Relaxed point defects in BC9O2F6 (P21/c)

Each is one defect in a periodic cell, named by the atoms that it adds and removes. Nearby atoms may have rearranged, and its site needn't be the most stable one. Unless it was free, the lattice is the bulk crystal's, which may come from another functional.

One interstitial Co atom (B8C72CoF48O16, charge -1, atomic moments summing to 2 μB), loosely relaxed in r2SCAN+rVV10:
145
Lattice="-5.5082 0 9.6876 -6.3616 0 -9.5873 0 -13.6601 0" pbc="T T T"
C -5.921 -8.041 -8.388
F -6.531 -4.805 -8.428
B -5.985 -12.033 -8.266
F -5.367 -10.869 -7.853
O -5.302 -13.187 -7.605
F -5.99 -2.366 -7.444
C -6.195 -7.763 -7.036
C -7.185 -1.959 -7.006
C -7.441 -8.22 -6.484
F -4.47 -4.188 -6.546
F -8.082 -5.198 -6.309
C -5.333 -6.988 -6.223
C -7.481 -2.226 -5.683
F -4.758 -0.803 -5.399
C -8.688 -1.785 -5.157
C -7.732 -7.982 -5.104
F -5.41 -10.664 -4.937
C -5.664 -6.685 -4.892
F -6.625 -2.899 -4.919
C -3.373 -11.824 -4.689
O -3.699 -5.381 -4.669
O -8.84 -8.461 -4.586
F -7.255 -12.873 -4.416
C -6.852 -7.218 -4.316
C -4.573 -11.359 -4.17
C -4.814 -5.883 -4.117
F -8.999 -2.063 -3.896
F -2.972 -2.079 -3.91
C -8.413 -12.514 -3.832
B -2.952 -8.564 -3.204
B -8.978 -8.531 -3.1
C -7.207 -6.896 -2.993
F -4.297 -8.571 -2.923
C -4.884 -11.614 -2.845
F -2.316 -9.71 -2.77
C -5.117 -5.584 -2.764
F -8.341 -9.678 -2.658
C -2.794 -12.833 -2.558
O -2.312 -7.384 -2.556
C -8.712 -12.84 -2.5
O -8.326 -7.35 -2.471
F -6.057 -11.149 -2.42
F -3.068 -4.399 -2.382
C -6.357 -6.056 -2.208
F -9.006 -4.324 -2.249
O -6.751 -0.486 -2.244
C -4.021 -12.335 -2.01
F -6.757 -2.813 -2.028
C -9.95 -12.364 -1.948
C -4.254 -4.833 -1.944
F -10.742 -1.698 -1.852
F -4.763 -1.673 -1.945
C -10.179 -4.802 -1.841
C -1.948 -0.013 -1.76
C -7.859 -0.009 -1.714
B -6.101 -1.662 -1.618
C -6.661 -5.696 -0.885
C -0.709 -5.742 -0.925
F -5.944 -8.884 -0.84
C -10.253 -12.625 -0.576
C -4.323 -12.579 -0.628
C -4.575 -4.522 -0.642
C -10.511 -4.568 -0.519
F -1.862 -6.129 -0.36
C -8.2 -0.302 -0.379
C -2.287 -0.274 -0.423
F -7.818 -6.051 -0.294
O -0.35 -1.597 -0.164
O -11.36 -12.146 -0.056
O -5.417 -12.078 -0.117
C -5.792 -4.952 -0.118
O -6.206 -1.565 -0.131
C -11.715 -5.032 -0.01
F -2.555 -9.773 0.149
F -3.741 -3.805 0.114
C -9.376 -13.403 0.207
C -3.451 -13.354 0.156
F -8.306 -9.768 0.158
F -9.675 -3.874 0.272
C -0.459 -8.721 0.408
C -6.27 -8.617 0.42
C -7.307 -1.063 0.386
C -1.423 -1.057 0.356
F -4.261 -7.491 0.64
F -10.275 -7.675 0.714
C -7.476 -9.077 0.931
C -1.681 -9.135 0.93
F -6.12 -4.642 1.144
C -5.405 -7.887 1.217
B -5.588 -11.993 1.363
C -3.787 -13.615 1.495
C -9.712 -0.004 1.544
F -0.962 -12.058 1.637
F -6.932 -12.073 1.651
C -1.707 -1.27 1.746
F -5.03 -10.81 1.8
C -7.568 -1.259 1.782
O -4.882 -13.127 2.023
C -1.982 -8.87 2.25
F -5.422 -2.278 2.207
C -7.795 -8.819 2.252
C -2.925 -0.769 2.304
C -8.823 -0.785 2.355
C -5.703 -7.604 2.556
C -6.625 -1.905 2.64
F -8.982 -9.252 2.667
F -3.199 -9.22 2.668
Co -8.427 -2.965 2.76
O -9.711 -6.502 2.932
O -3.751 -6.3 2.874
C -6.928 -8.116 3.097
F -7.894 -5.025 3.129
F -3.655 -3.984 3.103
C -4.851 -6.792 3.382
B -3.066 -5.157 3.545
B -9.196 -5.346 3.586
C -3.203 -1.059 3.645
F -8.57 -11.605 3.724
F -2.624 -11.557 3.695
C -9.102 -1.115 3.708
C -6.921 -2.166 3.986
F -4.344 -0.673 4.238
C -7.228 -7.914 4.488
C -8.176 -1.796 4.514
F -4.997 -10.693 4.722
C -5.21 -6.53 4.717
F -6.054 -2.826 4.75
C -2.932 -11.805 4.967
O -8.295 -8.473 4.998
O -3.255 -5.246 5.023
F -6.856 -12.92 5.213
C -6.381 -7.118 5.277
C -4.147 -11.374 5.492
C -4.351 -5.755 5.518
C -8.004 -12.534 5.797
C -6.737 -6.867 6.613
C -4.461 -11.645 6.806
F -3.959 -8.524 6.788
C -4.672 -5.523 6.9
F -5.646 -11.208 7.234
C -5.902 -6.03 7.431
O -6.38 -0.532 7.391
F -6.355 -2.858 7.625
B -5.72 -1.7 8.04
F -5.675 -8.976 8.823

One interstitial Co atom (B8C72CoF48O16, atomic moments summing to 1.3 μB), loosely relaxed in r2SCAN+rVV10:
145
Lattice="-5.5082 0 9.6876 -6.3616 0 -9.5873 0 -13.6601 0" pbc="T T T"
F -6.4 -4.72 -8.556
C -5.818 -7.882 -8.517
B -6.114 -11.997 -8.133
F -5.553 -10.824 -7.666
O -5.413 -13.144 -7.483
F -5.977 -2.455 -7.331
C -6.101 -7.588 -7.181
C -7.185 -2.08 -6.916
C -7.318 -8.091 -6.627
F -8.106 -5.26 -6.511
C -5.244 -6.761 -6.371
C -7.48 -2.339 -5.59
F -4.903 -0.695 -5.271
C -7.607 -7.866 -5.236
C -8.688 -1.902 -5.059
C -5.584 -6.492 -5.037
O -3.633 -5.196 -4.766
F -6.61 -2.99 -4.816
F -5.463 -10.661 -4.742
O -8.68 -8.398 -4.72
C -3.408 -11.8 -4.53
C -6.748 -7.073 -4.459
F -7.342 -12.93 -4.269
C -4.717 -5.709 -4.255
C -4.618 -11.37 -3.997
C -2.525 -12.536 -3.765
F -8.972 -2.12 -3.779
F -3.206 -2.059 -3.793
C -8.486 -12.538 -3.693
B -8.839 -8.487 -3.234
B -2.976 -8.47 -3.239
C -7.094 -6.803 -3.126
F -2.331 -9.63 -2.857
F -4.307 -8.457 -2.899
C -5.017 -5.47 -2.867
F -8.224 -9.645 -2.799
C -4.925 -11.675 -2.686
O -8.168 -7.318 -2.591
O -2.291 -7.307 -2.607
C -2.813 -12.887 -2.439
C -8.789 -12.822 -2.359
F -8.905 -4.401 -2.423
F -2.953 -4.342 -2.446
C -6.248 -5.958 -2.324
F -6.106 -11.248 -2.234
O -6.869 -0.513 -2.076
C -10.093 -4.815 -1.991
C -4.142 -4.768 -2.03
C -4.048 -12.418 -1.877
F -6.847 -2.839 -1.884
C -10.018 -12.324 -1.82
F -10.685 -1.64 -1.75
F -4.875 -1.688 -1.725
C -1.951 -0.067 -1.657
C -7.947 -0.003 -1.548
B -6.218 -1.697 -1.44
F -6.152 -8.868 -0.961
C -6.544 -5.658 -0.993
C -10.399 -4.536 -0.671
C -4.456 -4.505 -0.705
C -4.341 -12.719 -0.52
C -10.329 -12.563 -0.433
F -7.693 -6.038 -0.409
F -1.773 -6.044 -0.435
C -2.3 -0.397 -0.335
C -5.663 -4.952 -0.191
C -8.297 -0.267 -0.213
C -11.608 -4.966 -0.139
O -0.314 -1.641 -0.076
O -5.444 -12.216 0.036
F -2.376 -9.755 0.048
O -6.38 -1.617 0.048
O -11.418 -12.054 0.07
F -8.554 -9.658 0.093
F -9.545 -3.856 0.088
F -3.611 -3.824 0.062
C -3.486 -13.525 0.244
C -6.442 -8.607 0.306
C -0.326 -8.615 0.28
C -9.467 -13.346 0.356
C -1.419 -1.17 0.444
F -4.345 -7.635 0.532
F -10.19 -7.478 0.577
C -7.447 -1.071 0.565
C -1.527 -9.067 0.807
C -7.689 -8.986 0.845
C -5.511 -7.929 1.112
F -5.979 -4.721 1.079
B -5.463 -12.182 1.472
C -3.82 -0.174 1.572
C -9.825 -13.626 1.687
F -1.099 -12.075 1.704
C -1.721 -1.419 1.825
F -6.754 -11.841 1.925
F -4.662 -11.033 1.906
C -7.745 -1.293 1.955
O -4.944 -13.344 2.105
Co -6.183 -9.744 2.12
C -1.833 -8.794 2.129
C -7.984 -8.71 2.191
F -5.698 -2.452 2.37
C -2.961 -0.959 2.382
C -5.778 -7.599 2.466
C -8.971 -0.791 2.501
F -3.025 -9.212 2.561
F -9.167 -9.123 2.636
O -3.792 -6.346 2.728
O -9.659 -6.277 2.789
C -6.878 -2.007 2.79
F -3.67 -4.028 2.943
C -7.036 -8.061 3.035
F -9.518 -3.958 2.981
F -7.612 -5.208 3.165
C -4.882 -6.815 3.277
B -3.083 -5.196 3.375
B -8.958 -5.127 3.436
C -3.231 -1.229 3.733
F -2.684 -11.597 3.817
C -9.269 -1.084 3.835
F -8.607 -11.497 3.892
C -7.193 -2.267 4.114
F -4.375 -0.845 4.323
C -7.289 -7.854 4.439
C -5.205 -6.557 4.614
C -8.395 -1.808 4.631
F -5.05 -10.696 4.816
O -3.234 -5.284 4.863
F -6.357 -2.964 4.875
O -8.384 -8.349 4.958
C -3 -11.831 5.087
C -6.379 -7.116 5.201
F -6.884 -12.888 5.319
C -4.322 -5.778 5.39
C -4.203 -11.377 5.601
C -6.706 -6.829 6.543
F -3.82 -8.46 6.638
C -4.614 -5.525 6.771
C -4.526 -11.62 6.925
F -5.711 -11.176 7.337
C -5.848 -5.998 7.33
O -6.348 -0.516 7.502
F -6.27 -2.842 7.662
B -5.667 -1.689 8.123
F -5.521 -8.87 8.703
C -6.133 -5.676 8.662

One interstitial Co atom (B8C72CoF48O16, charge +2, atomic moments summing to 2.8 μB), loosely relaxed in r2SCAN+rVV10:
145
Lattice="-5.5082 0 9.6876 -6.3616 0 -9.5873 0 -13.6601 0" pbc="T T T"
F -6.597 -4.731 -8.574
C -5.784 -7.944 -8.522
B -6.119 -11.891 -8.073
F -5.522 -10.762 -7.603
O -5.446 -13.082 -7.448
F -6.029 -2.489 -7.305
C -6.081 -7.658 -7.187
C -7.234 -2.072 -6.871
C -7.31 -8.153 -6.644
C -5.238 -6.819 -6.375
F -8.066 -5.185 -6.41
C -7.539 -2.356 -5.552
C -7.605 -7.931 -5.252
F -4.985 -0.734 -5.28
C -5.594 -6.54 -5.042
C -8.746 -1.902 -5.037
F -5.461 -10.774 -4.805
O -3.692 -5.17 -4.785
F -6.693 -3.039 -4.794
O -8.673 -8.469 -4.738
C -3.395 -11.864 -4.562
C -6.751 -7.13 -4.469
F -7.407 -12.918 -4.272
C -4.752 -5.724 -4.265
C -4.601 -11.424 -4.04
C -2.499 -12.553 -3.757
F -9.058 -2.14 -3.77
F -3.263 -2.059 -3.787
C -8.53 -12.497 -3.691
B -2.97 -8.555 -3.342
B -8.844 -8.542 -3.248
F -4.322 -8.503 -3.119
C -7.111 -6.852 -3.137
F -2.395 -9.716 -2.866
C -5.052 -5.495 -2.873
F -8.226 -9.695 -2.804
C -4.906 -11.668 -2.703
O -2.303 -7.393 -2.692
O -8.186 -7.365 -2.609
F -2.992 -4.359 -2.45
C -8.824 -12.771 -2.354
C -2.786 -12.835 -2.415
F -6.094 -11.245 -2.289
C -6.277 -5.997 -2.331
F -8.982 -4.368 -2.321
O -6.923 -0.478 -2.072
C -4.18 -4.795 -2.034
C -4.021 -12.354 -1.871
C -10.162 -4.848 -1.941
F -6.844 -2.797 -1.894
C -10.045 -12.249 -1.809
F -10.726 -1.747 -1.657
F -4.896 -1.584 -1.696
C -7.996 -13.637 -1.562
C -1.941 -0.003 -1.614
B -6.232 -1.661 -1.438
F -5.85 -8.913 -0.959
C -0.727 -5.766 -1.048
C -6.579 -5.702 -0.998
C -4.493 -4.545 -0.705
C -10.551 -4.586 -0.646
C -4.323 -12.607 -0.483
F -1.879 -6.158 -0.497
C -10.357 -12.465 -0.424
F -7.728 -6.08 -0.42
C -2.281 -0.299 -0.271
C -5.699 -4.994 -0.191
C -8.371 -0.292 -0.22
O -5.408 -12.109 0.023
F -8.217 -9.838 0.033
F -2.367 -9.762 0.002
O -0.314 -1.591 -0.039
O -11.405 -11.933 0.101
F -3.645 -3.869 0.067
O -6.422 -1.591 0.06
F -9.746 -3.798 0.15
C -3.462 -13.402 0.298
C -6.181 -8.68 0.304
C -0.311 -8.644 0.26
C -9.519 -13.314 0.369
Co -10.119 -1.74 0.364
C -1.432 -1.079 0.517
F -10.148 -7.561 0.586
F -4.177 -7.545 0.551
C -7.487 -1.069 0.573
C -7.386 -9.144 0.807
C -1.517 -9.092 0.773
C -5.316 -7.959 1.119
F -6.017 -4.756 1.077
B -5.628 -12.066 1.513
C -3.822 -0.034 1.624
C -9.872 -13.582 1.718
F -6.981 -12.201 1.734
F -1.102 -11.968 1.724
C -1.734 -1.352 1.883
F -5.113 -10.895 2
C -7.802 -1.312 1.961
C -7.718 -8.889 2.13
C -1.826 -8.846 2.105
O -4.913 -13.216 2.15
F -5.752 -2.451 2.378
C -2.971 -0.873 2.429
F -8.907 -9.328 2.531
F -3.011 -9.283 2.522
C -5.627 -7.683 2.452
C -9.042 -0.815 2.505
O -9.663 -6.316 2.786
O -3.716 -6.325 2.774
C -6.931 -2.023 2.796
F -9.492 -3.991 2.895
C -6.856 -8.19 2.978
F -3.66 -4.003 3.007
F -7.615 -5.251 3.207
C -4.794 -6.848 3.281
B -8.966 -5.167 3.424
B -3.052 -5.164 3.441
F -2.74 -11.594 3.814
C -3.267 -1.183 3.756
C -9.353 -1.124 3.837
F -8.602 -11.648 3.851
C -7.253 -2.277 4.124
F -4.407 -0.804 4.347
C -7.176 -7.97 4.365
C -5.159 -6.592 4.617
C -8.467 -1.833 4.635
F -5.089 -10.647 4.833
O -8.255 -8.499 4.859
O -3.234 -5.264 4.927
F -6.408 -2.935 4.897
C -3.049 -11.787 5.082
C -6.33 -7.181 5.169
F -6.864 -12.939 5.352
C -4.317 -5.804 5.413
C -4.244 -11.312 5.598
C -6.713 -6.908 6.488
F -3.828 -8.527 6.613
C -4.646 -5.575 6.8
C -4.554 -11.55 6.936
F -5.735 -11.122 7.349
C -5.883 -6.068 7.32
O -6.356 -0.503 7.539
F -6.386 -2.826 7.71
B -5.779 -1.697 8.135
F -5.508 -8.872 8.677
C -5.393 -5.027 9.454
